Relaxed structures: Pt3Se4

In Pt3Se4, one Pt atom in 12 (6-fold site) was replaced by Ni, Cu or Sb. All runs used one cell of 28 atoms, in which the atoms and the lattice relaxed.

Pt3Se4 (I41/amd), relaxed in PBEsol:
{"group": "I4_1/amd", "origin": 2, "cell": {"a": 7.392, "c": 10.494}, "sites": [["Pt", "4b", 0, 0.25, 0.375], ["Pt", "8c", 0, 0, 0], ["Se", "16h", 0, 0.0194, 0.7607]]}

Pt3Se4 (I41/amd), relaxed in HSE06:
{"group": "I4_1/amd", "origin": 2, "cell": {"a": 7.403, "c": 10.488}, "sites": [["Pt", "4b", 0, 0.25, 0.375], ["Pt", "8c", 0, 0, 0], ["Se", "16h", 0, 0.021, 0.7609]]}

Pt3Se4 (I41/amd), relaxed in HISS:
{"group": "I4_1/amd", "origin": 2, "cell": {"a": 7.367, "c": 10.436}, "sites": [["Pt", "4b", 0, 0.25, 0.375], ["Pt", "8c", 0, 0, 0], ["Se", "16h", 0, 0.0214, 0.761]]}

Ni substituting for Pt (6-fold site) in Pt3Se4 (I41/amd), 1 in 12, relaxed in PBEsol:
{"group": "P2/m", "cell": {"a": 7.353, "b": 7.365, "c": 10.441, "beta": 90.3}, "sites": [["Ni", "1g", 0.5, 0, 0.5], ["Pt", "1b", 0, 0.5, 0], ["Pt", "1c", 0, 0, 0.5], ["Pt", "1e", 0.5, 0.5, 0], ["Pt", "2m", 0.251, 0, 0.8726], ["Pt", "2n", 0.2476, 0.5, 0.622], ["Pt", "4o", 0.2538, 0.2483, 0.2526], ["Se", "2m", 0.022, 0, 0.2615], ["Se", "2m", 0.4869, 0, 0.2699], ["Se", "2n", 0.0217, 0.5, 0.2411], ["Se", "2n", 0.4831, 0.5, 0.2403], ["Se", "4o", 0.2504, 0.268, 0.0114], ["Se", "4o", 0.2595, 0.2244, 0.4924]]}

Ni substituting for Pt (6-fold site) in Pt3Se4 (I41/amd), 1 in 12, relaxed in HSE06:
{"group": "P2/m", "cell": {"a": 7.369, "b": 7.377, "c": 10.441, "beta": 90.36}, "sites": [["Ni", "1g", 0.5, 0, 0.5], ["Pt", "1b", 0, 0.5, 0], ["Pt", "1c", 0, 0, 0.5], ["Pt", "1e", 0.5, 0.5, 0], ["Pt", "2m", 0.2508, 0, 0.8726], ["Pt", "2n", 0.2472, 0.5, 0.6218], ["Pt", "4o", 0.2535, 0.2485, 0.2525], ["Se", "2m", 0.0235, 0, 0.2619], ["Se", "2m", 0.4846, 0, 0.2697], ["Se", "2n", 0.0232, 0.5, 0.2406], ["Se", "2n", 0.4816, 0.5, 0.2399], ["Se", "4o", 0.2506, 0.2697, 0.0116], ["Se", "4o", 0.2573, 0.2244, 0.4916]]}

Ni substituting for Pt (6-fold site) in Pt3Se4 (I41/amd), 1 in 12, relaxed in HISS:
{"group": "P2/m", "cell": {"a": 7.351, "b": 7.346, "c": 10.363, "beta": 90.38}, "sites": [["Ni", "1a", 0, 0, 0], ["Pt", "1d", 0.5, 0, 0], ["Pt", "1f", 0, 0.5, 0.5], ["Pt", "1h", 0.5, 0.5, 0.5], ["Pt", "2m", 0.2486, 0, 0.628], ["Pt", "2n", 0.2534, 0.5, 0.8783], ["Pt", "4o", 0.2467, 0.2486, 0.2473], ["Se", "2m", 0.0166, 0, 0.2295], ["Se", "2m", 0.4759, 0, 0.2383], ["Se", "2n", 0.019, 0.5, 0.2598], ["Se", "2n", 0.476, 0.5, 0.2593], ["Se", "4o", 0.2439, 0.2245, 0.0079], ["Se", "4o", 0.2493, 0.2702, 0.4889]]}

Cu substituting for Pt (6-fold site) in Pt3Se4 (I41/amd), 1 in 12, relaxed in PBEsol:
{"group": "P2/m", "cell": {"a": 7.363, "b": 7.385, "c": 10.471, "beta": 90.43}, "sites": [["Cu", "1g", 0.5, 0, 0.5], ["Pt", "1b", 0, 0.5, 0], ["Pt", "1c", 0, 0, 0.5], ["Pt", "1e", 0.5, 0.5, 0], ["Pt", "2m", 0.249, 0, 0.874], ["Pt", "2n", 0.2466, 0.5, 0.6232], ["Pt", "4o", 0.2529, 0.2488, 0.2514], ["Se", "2m", 0.0219, 0, 0.261], ["Se", "2m", 0.4853, 0, 0.2634], ["Se", "2n", 0.0219, 0.5, 0.2403], ["Se", "2n", 0.4829, 0.5, 0.2399], ["Se", "4o", 0.2503, 0.2687, 0.0112], ["Se", "4o", 0.2537, 0.2289, 0.4911]]}

Cu substituting for Pt (6-fold site) in Pt3Se4 (I41/amd), 1 in 12, relaxed in HSE06:
{"group": "P2/m", "cell": {"a": 7.379, "b": 7.382, "c": 10.523, "beta": 90.28}, "sites": [["Cu", "1g", 0.5, 0, 0.5], ["Pt", "1b", 0, 0.5, 0], ["Pt", "1c", 0, 0, 0.5], ["Pt", "1e", 0.5, 0.5, 0], ["Pt", "2m", 0.2475, 0, 0.8751], ["Pt", "2n", 0.2482, 0.5, 0.6223], ["Pt", "4o", 0.2515, 0.2492, 0.2503], ["Se", "2m", 0.022, 0, 0.2617], ["Se", "2m", 0.4823, 0, 0.2592], ["Se", "2n", 0.021, 0.5, 0.2391], ["Se", "2n", 0.4814, 0.5, 0.2386], ["Se", "4o", 0.2499, 0.2701, 0.0117], ["Se", "4o", 0.2517, 0.2299, 0.4885]]}

Cu substituting for Pt (6-fold site) in Pt3Se4 (I41/amd), 1 in 12, relaxed in HISS:
{"group": "P2/m", "cell": {"a": 7.356, "b": 7.338, "c": 10.48, "beta": 90.17}, "sites": [["Cu", "1a", 0, 0, 0], ["Pt", "1d", 0.5, 0, 0], ["Pt", "1f", 0, 0.5, 0.5], ["Pt", "1h", 0.5, 0.5, 0.5], ["Pt", "2m", 0.2534, 0, 0.6246], ["Pt", "2n", 0.2513, 0.5, 0.8779], ["Pt", "4o", 0.2489, 0.2493, 0.25], ["Se", "2m", 0.0189, 0, 0.2421], ["Se", "2m", 0.4778, 0, 0.2381], ["Se", "2n", 0.0192, 0.5, 0.2617], ["Se", "2n", 0.4791, 0.5, 0.2612], ["Se", "4o", 0.2489, 0.2301, 0.0122], ["Se", "4o", 0.2503, 0.2705, 0.4883]]}

Sb substituting for Pt (6-fold site) in Pt3Se4 (I41/amd), 1 in 12, relaxed in PBEsol:
{"group": "P2/m", "cell": {"a": 7.425, "b": 7.488, "c": 10.562, "beta": 90.71}, "sites": [["Pt", "1b", 0, 0.5, 0], ["Pt", "1c", 0, 0, 0.5], ["Pt", "1e", 0.5, 0.5, 0], ["Pt", "2m", 0.2436, 0, 0.8827], ["Pt", "2n", 0.242, 0.5, 0.6326], ["Pt", "4o", 0.2515, 0.2503, 0.2491], ["Sb", "1g", 0.5, 0, 0.5], ["Se", "2m", 0.0212, 0, 0.2585], ["Se", "2m", 0.4801, 0, 0.2434], ["Se", "2n", 0.025, 0.5, 0.2365], ["Se", "2n", 0.4821, 0.5, 0.2382], ["Se", "4o", 0.2334, 0.2442, 0.4882], ["Se", "4o", 0.2495, 0.2721, 0.0112]]}

Sb substituting for Pt (6-fold site) in Pt3Se4 (I41/amd), 1 in 12, relaxed in HSE06:
{"group": "P2/m", "cell": {"a": 7.437, "b": 7.493, "c": 10.565, "beta": 90.59}, "sites": [["Pt", "1b", 0, 0.5, 0], ["Pt", "1c", 0, 0, 0.5], ["Pt", "1e", 0.5, 0.5, 0], ["Pt", "2m", 0.2431, 0, 0.883], ["Pt", "2n", 0.2413, 0.5, 0.6326], ["Pt", "4o", 0.2511, 0.2505, 0.2489], ["Sb", "1g", 0.5, 0, 0.5], ["Se", "2m", 0.0225, 0, 0.2587], ["Se", "2m", 0.4793, 0, 0.2451], ["Se", "2n", 0.0256, 0.5, 0.2363], ["Se", "2n", 0.4806, 0.5, 0.2377], ["Se", "4o", 0.2351, 0.2417, 0.4882], ["Se", "4o", 0.2495, 0.2733, 0.0115]]}

Sb substituting for Pt (6-fold site) in Pt3Se4 (I41/amd), 1 in 12, relaxed in HISS:
{"group": "P2/m", "cell": {"a": 7.406, "b": 7.452, "c": 10.513, "beta": 90.51}, "sites": [["Pt", "1b", 0, 0.5, 0], ["Pt", "1c", 0, 0, 0.5], ["Pt", "1e", 0.5, 0.5, 0], ["Pt", "2m", 0.2433, 0, 0.8829], ["Pt", "2n", 0.242, 0.5, 0.6321], ["Pt", "4o", 0.2507, 0.2508, 0.2487], ["Sb", "1g", 0.5, 0, 0.5], ["Se", "2m", 0.0224, 0, 0.2587], ["Se", "2m", 0.4788, 0, 0.2459], ["Se", "2n", 0.0253, 0.5, 0.2362], ["Se", "2n", 0.48, 0.5, 0.2376], ["Se", "4o", 0.2359, 0.2408, 0.4882], ["Se", "4o", 0.2494, 0.2735, 0.0116]]}
